Relaxed point defects in Ag2Te3O8 (P21/c)

Each is one defect in a periodic cell, named by the atoms that it adds and removes. Nearby atoms may have rearranged, and its site needn't be the most stable one. Unless it was free, the lattice is the bulk crystal's, which may come from another functional.

O in place of one Ag atom (Ag15O65Te24, charge -3), loosely relaxed in r2SCAN:
104
Lattice="6.7095 -7.4134 -0.0333 6.7095 7.4134 -0.0333 0.9295 0 15.4103" pbc="T T T"
Ag 10.014 -3.49 -0.022
O 8.637 -5.235 0.567
O 2.96 -1.213 0.611
Te 4.923 -0.828 0.656
Te 11.572 -0.828 0.717
O 9.607 -0.657 0.823
Ag 10.817 2.895 0.998
O 6.996 6.234 0.971
O 6.996 -0.691 1.11
O 8.56 3.9 1.23
O 8.532 -2.982 1.528
O 4.876 -2.384 1.986
O 11.379 -2.263 2.012
O 4.617 0.467 2.026
O 11.694 0.609 1.971
Te 8.391 5.59 2.051
Te 8.334 -1.34 2.294
Ag 7.796 2.246 2.286
Ag 8.108 -4.879 2.694
O 5.355 2.761 3.231
O 5.525 -4.624 3.305
O 7.011 0.683 3.538
O 7.024 4.789 3.498
O 7.173 -6.76 3.69
O 7.045 -2.397 3.696
Te 5.221 -2.773 3.85
Te 5.189 0.917 3.841
Te 5.19 4.599 3.837
Te 12.075 0.917 3.884
O 10.224 1.147 4.123
O 3.413 -3.078 4.193
O 3.369 1.151 4.2
O 10.119 -3.072 4.268
O 11.812 -0.952 4.49
O 4.973 -0.915 4.508
Ag 2.544 -1.447 5.342
Ag 9.353 -1.46 5.422
Te 8.859 1.957 5.515
Te 8.8 -5.453 5.585
O 5.666 1.316 5.734
O 5.752 4.188 5.71
O 5.702 -3.182 5.754
O 12.396 1.342 5.791
O 8.732 0.297 6.399
Ag 6.569 -0.907 6.529
O 1.961 0.28 6.462
Ag 6.534 6.492 6.603
O 3.474 2.638 6.741
O 10.172 2.686 6.664
O 7.6 2.599 7.008
Te 5.57 2.795 6.994
O 7.589 -4.794 7.122
Te 5.57 -4.55 7.062
O 6.769 -2.634 8.191
Te 8.779 4.549 8.236
O 6.749 4.71 8.226
Te 8.799 -2.83 8.355
O 4.183 -2.675 8.559
O 10.873 -2.673 8.631
Ag 7.775 -6.502 8.741
Ag 7.862 0.863 8.701
O 5.739 -0.296 8.823
O 12.39 -0.361 8.859
O 1.924 -1.349 9.481
O 8.659 3.126 9.5
O 8.643 -1.355 9.62
O 8.566 -4.166 9.672
Te 5.521 -1.954 9.714
Te 5.553 5.399 9.79
Ag 5.03 1.397 9.898
Ag 11.777 1.362 9.923
O 9.292 0.888 10.804
O 2.446 0.956 10.763
O 4.194 -1.038 10.898
O 4.26 3.019 11.044
O 10.961 2.993 11.017
O 10.968 -1.111 11.131
Te 2.356 -0.917 11.376
Te 9.148 2.758 11.405
Te 9.197 -4.632 11.534
Te 9.14 -0.94 11.513
O 7.214 6.647 11.642
O 7.328 2.528 11.739
O 7.364 -4.768 11.91
O 7.335 -0.678 11.867
O 8.988 4.599 11.879
O 9.064 -2.77 12.142
Ag 6.538 5.061 12.948
Ag 6.517 -2.233 13.045
O 2.897 -0.65 13.115
Te 5.968 -5.576 13.277
O 9.719 -0.435 13.343
Te 5.934 1.672 13.268
O 3.071 2.206 13.304
O 9.642 2.415 13.291
O 5.738 -3.882 14.076
O 5.876 3.377 14.071
Ag 3.56 -2.697 14.179
O 7.426 1.02 14.233
O 7.321 -6.195 14.421
Te 9.443 0.969 14.608
O 4.92 0.814 14.745
Te 2.679 0.864 14.772
O 11.479 1.177 14.754

O in place of one Ag atom (Ag15O65Te24, charge -2, atomic moments summing to 0.9 μB), loosely relaxed in r2SCAN:
104
Lattice="6.7095 -7.4134 -0.0333 6.7095 7.4134 -0.0333 0.9295 0 15.4103" pbc="T T T"
Ag 10.003 -3.47 0.021
O 2.971 -1.218 0.602
O 2.13 2.215 0.56
Te 4.932 -0.872 0.668
O 9.647 -0.852 0.745
Te 11.64 -0.811 0.716
Ag 10.747 2.883 1.005
O 7.016 6.293 1.027
O 7.033 -0.829 1.063
O 8.535 3.929 1.238
O 8.594 -3.075 1.601
O 4.863 -2.399 1.981
O 11.456 -2.283 1.983
O 4.66 0.462 1.999
O 11.616 0.61 1.98
Te 8.411 5.604 2.088
Te 8.365 -1.365 2.286
Ag 7.832 2.252 2.298
Ag 7.861 -4.931 2.453
O 5.408 2.761 3.22
O 5.523 -4.62 3.301
O 7.032 0.65 3.486
O 7.067 4.798 3.522
O 7.16 -6.724 3.587
O 7.068 -2.432 3.634
Te 5.221 0.92 3.823
Te 5.225 4.598 3.826
Te 5.239 -2.769 3.853
Te 12.062 0.917 3.889
O 10.223 1.14 4.144
O 3.435 -3.073 4.201
O 10.152 -3.048 4.241
O 3.403 1.156 4.174
O 5.013 -0.915 4.491
O 11.858 -0.943 4.476
Ag 2.588 -1.452 5.37
Ag 9.392 -1.449 5.423
Te 8.821 -5.448 5.549
Te 8.867 1.96 5.541
O 5.743 -3.172 5.738
O 5.719 1.327 5.705
O 5.768 4.195 5.705
O 12.446 1.352 5.763
O 1.963 0.289 6.424
O 8.723 0.292 6.405
Ag 6.563 -0.89 6.559
Ag 6.538 6.496 6.619
O 3.498 2.627 6.703
O 10.2 2.674 6.672
O 7.615 2.606 7.036
Te 5.578 2.796 6.98
O 7.618 -4.782 7.097
Te 5.611 -4.539 7.055
O 6.735 -2.65 8.202
O 6.73 4.715 8.238
Te 8.764 4.556 8.259
Te 8.787 -2.818 8.36
O 4.156 -2.665 8.585
O 10.849 -2.651 8.631
Ag 7.784 -6.504 8.716
Ag 7.852 0.875 8.719
O 5.715 -0.293 8.837
O 12.385 -0.345 8.868
O 1.9 -1.348 9.511
O 8.633 3.152 9.542
O 8.606 -1.343 9.618
O 8.554 -4.166 9.664
Te 5.499 -1.948 9.731
Te 5.533 5.414 9.792
Ag 5.001 1.404 9.906
Ag 11.763 1.376 9.932
O 9.255 0.909 10.829
O 2.43 0.96 10.77
O 4.176 -1.029 10.947
O 10.955 3.002 11.044
O 10.934 -1.101 11.134
O 4.233 3.03 11.058
Te 2.339 -0.903 11.399
Te 9.146 2.779 11.435
Te 9.167 -4.623 11.525
Te 9.106 -0.932 11.513
O 7.205 6.654 11.677
O 7.325 2.586 11.789
O 7.339 -4.775 11.905
O 7.302 -0.666 11.875
O 9.009 4.622 11.945
O 9.02 -2.766 12.137
Ag 6.488 -2.239 13.048
Ag 6.49 5.074 12.963
O 2.868 -0.603 13.158
Te 5.937 1.695 13.227
Te 5.972 -5.586 13.307
O 3.049 2.21 13.302
O 9.636 2.404 13.321
O 9.668 -0.454 13.35
O 5.748 -3.892 14.114
O 5.782 3.388 14.067
Ag 3.554 -2.733 14.211
O 7.385 1.078 14.284
O 7.334 -6.202 14.437
O 4.855 0.774 14.643
Te 9.423 0.946 14.613
Te 2.749 0.849 14.722
O 11.458 1.155 14.783

O in place of one Te atom (Ag16O65Te23, charge +2, atomic moments summing to 1.8 μB), relaxed in r2SCAN:
104
Lattice="6.7095 -7.4134 -0.0333 6.7095 7.4134 -0.0333 0.9295 0 15.4103" pbc="T T T"
O 8.572 -4.623 0.351
O 9.527 -1.301 0.458
Te 4.773 -0.746 0.626
Te 11.743 -1.019 0.701
O 2.935 -1.054 0.825
Ag 4.208 -4.499 0.953
Ag 4.297 2.774 1.007
O 6.966 6.23 1.03
O 8.644 3.976 1.195
O 8.702 -1.464 1.744
O 7.631 -0.794 1.661
O 5.096 -2.394 1.946
O 11.375 0.365 1.942
O 4.736 4.925 1.941
O 5.07 0.538 2
Ag 7.852 2.161 2.054
Ag 7.648 -4.397 2.166
Te 8.326 5.499 2.233
O 7.027 -6.31 3.264
O 4.705 -4.728 3.326
O 7.007 4.296 3.302
O 4.877 2.686 3.402
O 7.016 -3.273 3.82
Te 5.206 -2.855 3.817
Te 11.981 0.877 3.764
O 7.127 1.095 3.769
Te 5.207 4.541 3.831
Te 5.299 0.84 3.947
O 3.347 -2.643 4.08
O 10.109 -2.804 4.216
O 12.368 -1.007 4.246
O 3.454 0.643 4.243
O 10.188 0.614 4.338
O 5.601 -1.022 4.424
Ag 9.308 -1.234 5.195
Te 8.782 -5.38 5.527
Ag 2.76 -1.182 5.453
O 12.492 1.32 5.635
Te 8.782 1.937 5.566
O 5.768 4.163 5.669
O 5.285 -3.187 5.817
O 5.532 1.223 5.876
O 8.483 0.236 6.362
O 1.943 0.398 6.545
O 3.466 2.778 6.623
Ag 6.479 6.538 6.631
Ag 6.41 -0.973 6.706
O 10.185 2.393 6.797
O 7.595 -4.632 6.903
Te 5.472 -4.663 6.966
O 7.554 2.585 6.984
Te 5.489 2.802 6.988
O 6.74 4.841 8.215
O 6.696 -2.651 8.314
Te 8.708 -2.741 8.357
Te 8.764 4.676 8.39
O 10.817 -2.57 8.606
Ag 7.752 -6.423 8.699
O 4.097 -2.648 8.722
Ag 7.751 0.934 8.732
O 5.661 -0.307 8.937
O 12.394 -0.243 8.863
O 8.569 -4.171 9.612
O 8.506 3.261 9.65
Te 12.212 -1.939 9.721
O 1.843 -1.286 9.663
O 8.546 -1.299 9.654
Te 5.468 -1.957 9.848
Ag 4.975 1.388 9.963
Ag 11.629 1.382 9.955
O 2.405 1.001 10.834
O 9.174 1.002 10.836
O 4.251 3.054 11.05
O 4.154 -0.999 11.124
O 10.922 -0.953 11.061
O 10.916 3.048 11.066
Te 9.171 -4.574 11.472
Te 9.101 -0.852 11.494
Te 9.111 2.857 11.496
Te 2.323 -0.829 11.562
O 7.358 -4.652 11.935
O 7.308 -0.629 11.936
O 7.289 2.644 11.909
O 7.201 6.741 11.87
O 9.123 -2.712 12.138
O 8.99 4.684 12.11
Ag 6.488 -2.237 13.035
Ag 6.467 5.077 13.035
Te 5.962 -5.562 13.241
O 9.711 -0.424 13.328
Te 6.033 1.695 13.271
O 3.073 2.289 13.304
O 2.839 -0.449 13.357
O 9.659 2.44 13.354
O 5.713 -3.891 14.07
O 5.81 3.357 14.131
Ag 3.539 -2.649 14.334
O 7.351 -6.143 14.427
Ag 10.2 -2.956 14.363
O 7.467 1.068 14.356
Te 9.5 0.98 14.608
O 11.504 1.124 14.731
Te 2.596 1.085 14.775
O 4.947 0.877 14.925

O in place of one Te atom (Ag16O65Te23, charge +4), loosely relaxed in r2SCAN:
104
Lattice="6.7095 -7.4134 -0.0333 6.7095 7.4134 -0.0333 0.9295 0 15.4103" pbc="T T T"
O 2.916 -1.172 0.51
O 9.648 -1.074 0.463
Te 11.805 -1.084 0.489
Te 4.942 -0.908 0.654
O 7.061 5.899 0.728
O 7.025 -0.919 0.913
Ag 3.937 2.845 0.939
Ag 11.282 2.276 1.136
O 8.778 3.724 1.14
O 8.494 -3.335 1.244
O 12.005 0.353 1.623
O 4.838 -2.397 1.834
O 4.7 4.958 1.889
Te 8.471 5.405 1.917
Te 8.437 -1.558 2.002
O 4.614 0.396 2.022
Ag 7.887 2.197 2.304
Ag 8.052 -4.662 2.777
O 5.704 -4.618 2.813
O 5.131 2.599 3.152
O 7.031 4.48 3.328
O 7.156 -2.453 3.49
O 7.044 0.654 3.481
Te 5.334 -2.955 3.673
Te 5.201 4.434 3.711
Te 5.22 0.753 3.842
O 10.198 -0.015 3.892
O 11.506 0.122 3.946
O 3.52 -3.272 4.004
O 10.093 -2.966 4.112
O 3.363 0.936 4.296
O 7.622 -5.765 4.441
O 12.196 -1.035 4.442
O 5.076 -1.086 4.45
Ag 2.74 -1.772 5.327
O 5.825 -3.488 5.53
Ag 9.361 -1.522 5.509
O 5.717 4.096 5.595
O 5.686 1.197 5.721
Te 8.91 1.841 5.7
Te 2.173 1.514 5.803
O 12.028 1.032 6.036
Ag 6.232 -0.999 6.623
O 2.102 -0.152 6.606
O 8.814 0.21 6.628
O 3.472 2.637 6.556
O 10.163 2.807 6.749
Ag 12.693 -0.81 6.809
Te 5.525 -4.761 6.93
O 7.597 2.58 6.919
Te 5.552 2.742 6.893
O 7.65 -5.081 7.04
O 6.634 4.872 8.161
O 6.72 -2.519 8.262
Te 8.707 -2.689 8.407
Te 8.793 4.778 8.372
O 10.768 -2.603 8.652
O 4.074 -2.485 8.69
Ag 7.753 0.971 8.743
Ag 7.704 -6.441 8.88
O 12.32 -0.272 8.937
O 5.664 -0.189 8.932
O 8.563 -1.215 9.647
O 8.515 3.371 9.634
O 8.488 -4.055 9.711
O 1.778 -1.215 9.676
Te 12.176 -2.002 9.762
Te 5.48 -1.854 9.811
Ag 11.615 1.378 10.033
Ag 4.919 1.455 10.026
O 9.098 1.084 10.84
O 2.335 1.097 10.94
O 10.898 -0.909 11.086
O 4.14 -0.841 11.092
O 4.183 3.105 11.148
O 10.897 3.1 11.066
Te 9.089 -4.463 11.546
Te 2.318 -0.768 11.536
Te 9.067 -0.758 11.505
Te 9.09 2.947 11.49
O 7.262 -0.603 11.933
O 7.26 2.848 11.898
O 7.216 6.785 11.908
O 7.258 -4.546 11.958
O 9.067 4.793 12.133
O 9.075 -2.611 12.193
Ag 6.502 5.127 13.016
Ag 6.595 -2.214 13.157
Te 5.934 1.839 13.242
Te 5.969 -5.508 13.297
O 9.672 -0.286 13.324
O 9.581 -4.919 13.417
O 2.919 -0.365 13.361
O 9.6 2.517 13.355
O 5.733 3.506 14.112
O 7.352 -6.327 14.303
O 5.93 -3.877 14.269
Ag 3.725 -2.791 14.275
O 7.341 1.194 14.341
Ag 10.135 -2.782 14.415
Te 9.355 1.069 14.627
Te 2.691 0.981 14.67
O 4.727 1.152 14.783
O 11.437 1.321 14.841

O in place of one Te atom (Ag16O65Te23, charge -2), loosely relaxed in r2SCAN:
104
Lattice="6.7095 -7.4134 -0.0333 6.7095 7.4134 -0.0333 0.9295 0 15.4103" pbc="T T T"
O 9.262 -0.996 0.278
O 7.274 6.566 0.421
O 3 -1.129 0.492
Te 4.959 -0.836 0.588
Ag 3.872 2.769 1.027
Ag 10.71 2.823 0.987
O 8.427 4.036 1.025
O 8.539 -3.391 1.12
O 6.893 -0.93 1.179
O 11.864 -0.999 1.645
Te 8.315 5.748 1.787
O 4.717 -2.403 1.916
Te 8.441 -1.682 1.93
O 4.673 0.447 2.004
O 11.121 -2.134 2.105
O 11.201 0.18 2.127
Ag 7.786 -5.062 2.24
Ag 7.79 2.371 2.17
O 5.226 -4.757 3.148
O 5.21 2.747 3.159
O 6.919 4.785 3.24
O 7.048 -6.756 3.362
O 7.059 -2.781 3.4
O 7.104 0.809 3.461
Te 5.231 -2.844 3.734
Te 5.286 0.87 3.819
Te 11.984 0.833 3.867
Te 5.191 4.576 3.891
O 3.442 -3.03 4.211
O 3.463 0.987 4.252
O 10.157 0.987 4.301
O 10.124 -3.099 4.355
O 5.258 -0.98 4.426
O 11.928 -0.996 4.595
Ag 2.655 -1.418 5.337
Ag 9.287 -1.447 5.387
Te 2.15 1.936 5.592
Te 8.853 1.927 5.573
O 5.91 4.079 5.645
O 5.781 -3.246 5.652
O 5.762 1.286 5.726
O 12.541 1.346 5.674
O 1.967 0.264 6.445
O 8.637 0.265 6.439
Ag 6.505 -0.948 6.603
Ag 6.597 6.497 6.645
O 3.527 2.585 6.715
O 10.234 2.591 6.687
Te 5.619 -4.582 6.981
Te 5.626 2.753 7.003
O 7.641 -4.78 7.09
O 7.623 2.586 7.136
O 6.701 -2.648 8.275
O 6.711 4.767 8.255
Te 8.773 -2.811 8.397
Te 8.749 4.603 8.376
O 4.11 -2.599 8.685
O 10.828 -2.61 8.655
Ag 7.81 -6.464 8.771
Ag 7.8 0.901 8.776
O 5.668 -0.279 8.938
O 12.407 -0.293 8.894
O 8.56 -1.332 9.645
O 8.581 -4.166 9.705
O 1.855 -1.309 9.653
O 8.561 3.255 9.684
Te 12.226 -1.954 9.773
Te 5.494 -1.945 9.803
Ag 11.703 1.431 9.907
Ag 5.027 1.424 10.041
O 9.209 0.965 10.812
O 2.438 0.976 10.906
O 10.909 -1.044 11.078
O 4.222 3.053 11.15
O 10.942 3.06 11.057
O 4.162 -1.022 11.164
Te 2.329 -0.87 11.534
Te 9.094 -0.859 11.507
Te 9.15 -4.59 11.608
Te 9.155 2.808 11.56
O 7.302 -4.72 11.912
O 7.291 -0.653 11.9
O 7.336 2.618 11.911
O 7.229 6.711 11.893
O 9.022 4.687 12.129
O 9.052 -2.71 12.183
Ag 6.52 -2.244 13.096
Ag 6.549 5.104 13.188
Te 5.921 -5.618 13.277
O 9.75 -0.401 13.279
O 9.714 2.36 13.337
O 2.868 -0.477 13.392
Te 6.007 1.679 13.391
O 2.938 2.325 13.432
O 5.832 -3.952 14.133
O 5.907 3.362 14.248
O 7.346 -6.304 14.335
Ag 3.623 -2.848 14.263
Ag 10.572 -2.784 14.271
O 7.439 0.949 14.375
Te 2.491 0.77 14.785
Te 9.59 0.788 14.785
O 11.531 1.125 14.805
O 4.916 0.964 14.905

O in place of one Te atom (Ag16O65Te23, charge -4), loosely relaxed in r2SCAN:
104
Lattice="6.7095 -7.4134 -0.0333 6.7095 7.4134 -0.0333 0.9295 0 15.4103" pbc="T T T"
O 7.768 -0.744 0.323
O 8.596 -4.715 0.416
Te 4.827 -0.736 0.556
O 3.017 -1.195 0.704
Te 11.587 -0.919 0.699
O 7.001 6.446 1.001
Ag 10.629 2.797 1.114
Ag 4.197 2.867 1.084
O 9.664 -1.709 1.204
O 8.422 4.048 1.293
O 8.585 -0.804 1.491
O 5.236 -2.269 1.943
O 5.122 4.905 1.941
O 4.983 0.567 1.952
O 11.472 0.363 2.072
Te 8.287 5.69 2.196
Ag 7.941 -4.013 2.272
Ag 8.012 2.216 2.333
O 5.207 -4.69 3.191
O 5.503 2.726 3.307
O 7.093 -6.662 3.595
O 7.198 0.66 3.608
O 7.116 4.823 3.654
Te 5.249 -2.814 3.784
O 7.112 -2.903 3.892
O 3.376 -2.826 3.939
Te 5.368 0.863 3.877
Te 12.006 0.872 3.888
Te 5.233 4.593 3.857
O 10.139 -3.064 4.06
O 3.52 0.978 4.105
O 10.157 1.022 4.213
O 5.278 -0.974 4.513
O 11.862 -0.993 4.514
Ag 8.699 -1.338 4.569
Te 8.828 -5.393 5.347
Ag 2.645 -1.346 5.349
Te 8.835 1.851 5.674
O 5.77 4.163 5.722
O 5.239 -3.21 5.77
O 5.679 1.278 5.781
O 12.369 1.305 5.766
O 8.65 0.136 6.382
O 1.949 0.409 6.374
O 3.479 2.715 6.528
Ag 6.482 -0.95 6.645
Ag 6.604 6.506 6.592
O 7.573 -4.533 6.683
O 10.149 2.463 6.884
Te 5.602 -4.572 7.012
Te 5.507 2.791 7.006
O 7.516 2.504 7.142
O 6.677 -2.706 8.222
O 6.721 4.769 8.22
Te 8.765 -2.712 8.251
Te 8.738 4.55 8.352
Ag 7.889 -6.415 8.638
O 10.84 -2.472 8.568
O 4.114 -2.752 8.703
Ag 7.828 0.779 8.755
O 5.639 -0.384 8.922
O 12.497 -0.222 8.855
O 8.785 -4.287 9.216
O 1.886 -1.369 9.584
Te 12.22 -1.878 9.728
O 8.499 3.184 9.65
Te 5.473 -2.038 9.826
O 8.489 -1.498 9.78
Ag 11.747 1.446 9.935
Ag 5.107 1.357 9.964
O 2.466 0.879 10.783
O 9.073 0.945 10.819
O 10.905 -0.884 11.009
O 4.162 -1.181 11.12
O 4.412 2.992 11.103
O 10.875 2.99 11.096
Te 9.283 -4.586 11.45
Te 2.307 -0.893 11.505
Te 9.068 2.787 11.519
Te 9.103 -0.863 11.605
O 7.159 6.685 11.751
O 7.231 2.579 11.889
O 7.283 -0.719 12.002
O 8.872 4.634 12.013
O 6.891 -4.503 12.1
O 9.309 -2.576 12.393
Ag 6.426 5.08 13.025
Ag 6.488 -2.281 13.244
Te 5.865 -5.46 13.297
O 2.76 -0.546 13.293
O 9.749 -0.164 13.31
Te 5.929 1.701 13.295
O 3.089 2.206 13.341
O 9.563 2.507 13.365
O 5.819 3.361 14.169
O 5.512 -3.915 14.349
Ag 3.297 -2.686 14.337
O 7.355 0.959 14.317
O 7.282 -6.081 14.484
Ag 10.026 -2.805 14.537
Te 9.349 1.03 14.787
Te 2.539 1.099 14.822
O 4.922 0.875 14.936
O 11.28 0.714 15.228

O in place of one Te atom (Ag16O65Te23, charge -6), loosely relaxed in r2SCAN:
104
Lattice="6.7095 -7.4134 -0.0333 6.7095 7.4134 -0.0333 0.9295 0 15.4103" pbc="T T T"
Te 8.238 0.315 0.109
O 9.284 -4.494 0.152
O 2.928 -1.24 0.574
Te 4.964 -0.895 0.654
Te 11.378 -0.802 0.719
O 6.935 6.174 0.807
O 8.163 -3.895 0.902
Ag 4.843 2.802 0.929
O 6.937 -0.684 1.074
Ag 10.678 2.854 1.098
O 9.531 -0.673 1.273
O 8.526 3.942 1.282
O 4.948 -2.375 1.939
O 11.385 -2.341 2.026
O 4.638 0.436 2.022
O 11.811 0.504 2.041
Te 8.309 5.693 1.967
Ag 7.748 -5.204 2.403
Ag 7.831 2.33 2.42
O 5.31 2.739 3.229
O 5.266 -4.688 3.306
O 6.961 4.817 3.495
O 7.049 0.727 3.581
O 7.076 -2.766 3.68
O 7.105 -6.677 3.818
Te 5.259 -2.799 3.847
Te 5.22 0.901 3.901
Te 11.964 0.886 3.943
Te 5.127 4.631 3.864
O 3.412 -2.923 4.102
O 10.101 1.049 4.104
O 3.388 1.061 4.222
O 10.1 -3.054 4.344
Ag 8.624 -1.261 4.308
O 5.164 -0.927 4.537
O 11.8 -0.943 4.565
Ag 2.557 -1.349 5.302
Te 8.816 -5.36 5.585
Te 8.795 1.88 5.593
O 5.808 4.155 5.683
O 5.521 -3.17 5.807
O 12.253 1.329 5.844
O 5.619 1.36 5.775
O 8.72 0.163 6.297
O 1.959 0.362 6.456
Ag 6.59 -0.84 6.609
Ag 6.519 6.565 6.648
O 10.109 2.639 6.727
O 3.441 2.693 6.806
O 7.497 -4.747 7.034
Te 5.501 -4.536 7.09
O 7.551 2.479 7.11
Te 5.596 2.883 7.058
O 6.74 4.767 8.079
O 6.732 -2.549 8.231
Te 8.711 4.717 8.304
Te 8.812 -2.631 8.425
O 4.144 -2.459 8.55
Ag 7.768 -6.421 8.702
O 10.822 -2.511 8.722
O 5.718 -0.196 8.891
Ag 7.833 0.975 8.853
O 12.437 -0.276 8.95
O 8.496 -4.082 9.612
O 1.837 -1.22 9.579
O 8.517 3.417 9.643
Te 5.5 -1.882 9.746
O 8.57 -1.257 9.74
Te 12.204 -1.881 9.936
Ag 4.963 1.487 9.924
Ag 11.851 1.487 9.996
O 9.305 1.161 10.618
O 2.41 1.031 10.759
O 11.03 3.289 10.822
O 4.163 -0.913 11.02
O 4.14 3.128 10.977
O 11.118 -1.053 11.221
Te 9.069 -4.546 11.474
Te 2.351 -0.79 11.504
Te 9.303 2.878 11.459
Te 8.954 -0.768 11.709
O 7.227 6.77 11.817
O 7.251 -4.768 11.865
O 7.035 -0.663 11.873
O 7.441 2.648 11.885
O 9.03 4.759 12.028
O 8.956 -2.754 12.158
Ag 6.326 -2.295 13.058
Ag 6.636 5.143 13.102
Te 6.146 1.712 13.18
O 3.093 2.271 13.183
O 9.9 2.432 13.164
O 2.874 -0.418 13.296
Te 12.621 1.764 13.442
Ag 10.675 -2.727 14.145
O 9.446 -0.909 14.149
O 5.988 3.379 14.102
O 7.499 -6.135 14.347
O 5.754 -3.947 14.26
Ag 10.121 4.493 14.301
O 7.413 1.031 14.366
O 4.867 0.918 14.658
Te 2.863 1.088 14.713
O 11.704 0.994 15.048

O in place of one Te atom (Ag16O65Te23, charge -8), loosely relaxed in r2SCAN:
104
Lattice="6.7095 -7.4134 -0.0333 6.7095 7.4134 -0.0333 0.9295 0 15.4103" pbc="T T T"
O 2.856 -1.186 0.536
O 9.437 -0.985 0.533
Te 11.764 -1.017 0.626
O 6.972 5.786 0.694
Te 4.84 -0.821 0.76
O 6.897 -0.936 1.146
O 8.623 3.719 1.115
Ag 3.688 2.845 1.201
O 8.283 -3.385 1.304
Ag 6.997 -5.263 1.684
O 12 0.348 1.785
O 11.283 -2.424 1.921
O 4.68 -2.294 2.011
Ag 10.374 2.05 1.979
Te 8.372 5.418 1.977
O 4.581 0.484 2.116
Ag 7.553 2.147 2.149
Te 8.307 -1.716 2.153
O 1.355 0.301 2.553
O 5.238 2.694 3.231
O 5.507 -4.545 3.262
O 6.941 4.611 3.331
O 6.993 -2.31 3.628
O 6.916 0.692 3.657
Te 5.179 -2.835 3.842
O 0.913 0.039 3.927
Te 5.119 4.587 3.859
Te 5.106 0.897 4.008
O 9.811 0.984 3.963
O 10.019 -3.16 4.186
O 3.374 -3.149 4.266
O 3.335 1.206 4.377
O 11.766 -1.117 4.489
O 4.876 -0.959 4.558
Te 8.103 -5.871 5.094
Ag 9.418 -1.355 5.256
Te 8.964 1.909 5.308
Ag 2.404 -1.594 5.424
O 6.134 -5.947 5.743
O 5.828 4 5.69
O 5.691 -3.12 5.76
O 5.569 1.309 5.932
O 8.619 0.334 6.315
O 1.739 0.23 6.428
Ag 12.597 -0.825 6.537
O 10.433 2.379 6.521
Ag 6.605 -0.896 6.568
Te 5.606 -4.572 6.995
O 7.787 -4.541 6.957
O 3.518 2.984 6.97
Te 5.444 2.854 7.135
O 7.787 2.718 7.442
Te 8.878 -3.148 7.822
O 6.816 -2.645 8.167
O 6.726 4.919 8.192
Te 8.575 4.361 8.283
Ag 8.002 -6.546 8.631
O 10.937 -2.438 8.621
O 4.302 -2.878 8.675
Ag 7.987 0.833 8.685
O 5.615 -0.35 8.832
O 12.437 -0.086 8.849
O 8.771 -4.217 9.397
Te 5.642 -2.037 9.682
O 1.929 -1.444 9.651
O 8.507 -1.104 9.74
Te 12.212 -1.73 9.778
Ag 11.841 1.702 9.94
O 8.437 3.3 9.875
Ag 5.249 1.367 10.043
O 2.65 0.876 10.619
O 9.205 1.139 11.005
O 10.946 -0.815 11.074
O 4.44 3.089 11.06
O 4.267 -1.206 11.16
Te 9.296 -4.51 11.342
O 10.884 3.169 11.269
Te 2.435 -0.854 11.41
Te 9.053 -0.731 11.486
O 6.887 -4.851 11.611
Te 9.096 2.935 11.712
O 7.341 6.815 11.824
O 9.111 -2.556 12.071
O 7.311 -0.451 12.138
O 7.261 2.76 12.104
O 8.994 4.79 12.319
Ag 6.547 -2.19 13.047
Te 5.923 -5.542 13.074
Ag 6.51 5.238 13.068
O 3.04 -0.179 13.211
O 9.782 -0.361 13.363
Te 5.906 1.879 13.499
O 9.587 2.447 13.521
O 9.534 -4.822 13.681
O 5.931 -3.92 14.042
O 7.301 -6.363 14.167
O 5.692 3.607 14.239
Ag 3.845 -2.883 14.375
Ag 10.163 -2.711 14.374
Te 2.592 0.998 14.665
O 7.21 1.255 14.655
Te 9.6 0.859 14.847
O 4.634 1.164 15.005
O 11.413 1.268 15.036
